Relaxed point defects in SnTeAl2 (P-4m2)

Each is one defect in a periodic cell, named by the atoms that it adds and removes. Nearby atoms may have rearranged, and its site needn't be the most stable one. Unless it was free, the lattice is the bulk crystal's, which may come from another functional.

One interstitial Al atom (Al25Sn12Te12, charge +2, atomic moments summing to 0.4 μB), relaxed in r2SCAN+rVV10:
49
Lattice="-4.4485 -8.897 -6.0791 4.4485 -8.897 6.0791 -8.897 4.4485 6.0791" pbc="T T T"
Te -2.226 -11.187 -2.958
Te -6.677 -6.685 -3.039
Te -2.221 -6.621 -2.966
Al -6.547 -4.443 -1.483
Al -6.668 -8.896 -1.371
Al -2.224 -13.504 -1.312
Al -2.214 -8.907 -1.318
Al -2.246 -4.316 -1.311
Sn -8.822 -4.449 -0.074
Sn -4.455 -8.897 0.014
Sn 0.003 -4.447 0.017
Sn -4.462 -4.455 0.082
Al -11.101 -4.465 1.339
Al -0.004 -15.539 1.408
Al -4.438 -11.127 1.368
Al -0.012 -11.124 1.375
Al -8.884 -6.713 1.409
Al -4.449 -6.699 1.416
Al -0.034 -6.674 1.392
Al -0.027 -2.254 1.426
Al -8.882 -2.181 1.402
Al -4.465 -2.217 1.426
Te -6.671 -11.105 3.008
Te -2.225 -11.11 3.031
Te -6.678 -6.668 3.052
Te -2.228 -6.681 3.055
Te -6.691 -2.222 3.067
Te -2.235 -2.211 3.063
Al -6.663 -13.341 4.549
Al 2.127 -8.903 4.595
Al -6.657 -8.904 4.675
Al -2.19 -8.896 4.693
Al -6.662 -4.451 4.697
Al -2.219 -4.458 4.683
Al -6.687 0.008 4.693
Sn 4.4 -8.898 6.011
Sn -8.865 -8.901 6.076
Sn -4.43 -8.892 6.053
Sn 0.011 -8.903 6.122
Sn -0.015 -4.452 6.088
Sn -8.87 -4.445 6.09
Sn -4.437 -4.447 6.064
Sn -4.458 -0.002 6.064
Al -4.454 -6.669 7.434
Al -4.453 -2.23 7.438
Al -0.006 -6.663 7.459
Te -6.674 -6.667 9.105
Te -2.237 -6.693 9.099
Te -6.672 -2.246 9.098

Al in place of one Te atom (Al25Sn12Te11, charge +1), relaxed in r2SCAN+rVV10:
48
Lattice="-4.4485 -8.897 -6.0791 4.4485 -8.897 6.0791 -8.897 4.4485 6.0791" pbc="T T T"
Al -2.566 -6.699 -2.95
Te -6.879 -6.617 -3.004
Al -2.084 -8.946 -1.6
Al -2.137 -4.435 -1.565
Al -2.24 -13.378 -1.429
Al -6.641 -8.892 -1.447
Al -6.719 -4.385 -1.319
Sn -4.343 -8.84 -0.17
Sn -4.382 -4.486 -0.111
Sn -0.047 -17.698 0.004
Sn -0.038 -13.407 -0.026
Sn -8.823 -8.921 -0.006
Sn -8.927 -4.333 0.15
Al -4.393 -11.089 1.309
Al -4.399 -2.235 1.347
Al 0.011 -2.19 1.328
Al -0.021 -11.172 1.373
Al -8.837 -6.683 1.389
Al -4.434 -6.686 1.365
Al -0.053 -6.701 1.38
Al -0.155 -15.53 1.604
Al -9.063 -2.233 1.879
Te -6.608 -11.096 3.012
Te -2.237 -11.112 3.026
Te 2.195 -11.081 3.018
Te -11.103 -6.725 2.959
Te -2.194 -2.235 2.988
Te -6.62 -6.716 3.058
Te -2.259 -6.725 3.067
Te -6.602 -2.267 3.076
Al -2.22 -4.459 4.643
Al -6.662 -8.944 4.74
Al 2.179 -8.842 4.678
Al -6.625 -4.494 4.724
Al -6.624 -0.023 4.734
Al -6.674 -13.259 4.758
Al -2.295 -8.953 4.754
Sn -8.898 -4.482 6.043
Sn -0.01 -4.449 6.036
Sn -8.906 -0.02 6.035
Sn -0.039 -8.871 6.087
Sn -4.396 -4.474 6.088
Sn -4.495 -9.013 6.249
Al -4.451 -6.687 7.516
Al -0.145 -6.64 7.512
Al -4.418 -2.243 7.493
Te -6.698 -2.221 9.061
Te -2.281 -6.639 9.219

Al in place of one Te atom (Al25Sn12Te11, charge -1), relaxed in r2SCAN+rVV10:
48
Lattice="-4.4485 -8.897 -6.0791 4.4485 -8.897 6.0791 -8.897 4.4485 6.0791" pbc="T T T"
Te -2.265 -11.11 -3.011
Al -2.309 -6.871 -3.048
Te -6.749 -6.666 -3.023
Al -2.149 -4.586 -1.574
Al -2.244 -13.337 -1.413
Al -6.649 -8.869 -1.354
Al -2.245 -8.809 -1.407
Al -6.712 -4.401 -1.343
Sn -4.379 -4.528 -0.119
Sn -0.041 -17.748 0.033
Sn -0.05 -13.415 -0.019
Sn -0.037 -8.943 0.029
Sn -8.884 -8.839 0.024
Sn -4.433 -8.991 0.052
Sn -8.927 -4.327 0.113
Al -4.421 -2.29 1.349
Al -4.511 -11.194 1.434
Al 0.008 -11.179 1.367
Al -4.491 -6.715 1.36
Al 0.011 -6.683 1.358
Al -8.934 -6.606 1.443
Al -0.004 -2.205 1.385
Al 0.055 -15.52 1.585
Al -9.064 -2.047 1.646
Te -2.236 -11.118 3.023
Te 2.204 -6.676 3.033
Te -2.232 -6.626 3.007
Te -6.636 -2.225 3.017
Te -2.224 -2.207 3.038
Te -6.714 -11.128 3.093
Te -6.683 -6.65 3.068
Al -2.216 -8.863 4.625
Al -6.679 -8.879 4.741
Al 2.232 -8.93 4.655
Al -6.707 -4.414 4.718
Al -2.227 -4.433 4.686
Al -6.65 0 4.699
Al -6.692 -13.333 4.757
Sn -0.003 -8.954 6.04
Sn -8.911 -0.005 6.028
Sn -4.395 -8.913 6.052
Sn -0.006 -4.504 6.083
Sn -4.453 -4.402 6.071
Al -4.441 -6.657 7.426
Al -0.026 -6.732 7.477
Al -4.458 -2.187 7.489
Te -6.644 -6.745 9.085
Te -2.237 -6.662 9.136

Al in place of one Te atom (Al25Sn12Te11, charge -2, atomic moments summing to 0.4 μB), relaxed in r2SCAN+rVV10:
48
Lattice="-4.4485 -8.897 -6.0791 4.4485 -8.897 6.0791 -8.897 4.4485 6.0791" pbc="T T T"
Te -2.253 -11.1 -3.015
Al -2.271 -6.783 -3.037
Te -6.714 -6.694 -3.048
Al -2.24 -8.768 -1.452
Al -2.187 -4.622 -1.544
Al -2.235 -13.325 -1.414
Al -6.649 -8.88 -1.356
Al -6.688 -4.459 -1.364
Sn -4.395 -4.486 -0.063
Sn -0.038 -17.747 0.022
Sn -0.048 -13.408 -0.003
Sn -4.418 -8.971 0.039
Sn -8.888 -8.852 0.025
Sn -0.054 -8.937 0.029
Sn -0.035 -4.437 -0.023
Sn -8.892 -4.346 0.064
Al -4.504 -11.17 1.428
Al 0.01 -11.169 1.368
Al -4.486 -6.701 1.355
Al 0.006 -6.676 1.352
Al -8.929 -6.608 1.408
Al -4.463 -2.271 1.375
Al 0.006 -2.2 1.375
Al 0.114 -15.548 1.551
Al -9.072 -2.124 1.577
Te -2.238 -11.138 3.034
Te 2.201 -6.681 3.041
Te -2.23 -6.637 3.019
Te -6.666 -2.21 3.032
Te -2.226 -2.212 3.041
Te -6.713 -11.127 3.096
Te -6.685 -6.642 3.063
Al -2.228 -8.883 4.646
Al 2.232 -8.951 4.659
Al -6.684 -8.866 4.745
Al -6.714 -4.407 4.727
Al -2.229 -4.434 4.69
Al -6.673 -0.003 4.716
Al -6.681 -13.354 4.758
Sn -4.41 -8.914 6.067
Sn -0.004 -8.943 6.05
Sn -0.003 -4.486 6.087
Sn -4.457 -4.412 6.084
Al -4.458 -6.669 7.435
Al -0.014 -6.723 7.47
Al -4.46 -2.191 7.488
Te -6.66 -6.737 9.109
Te -2.238 -6.669 9.131
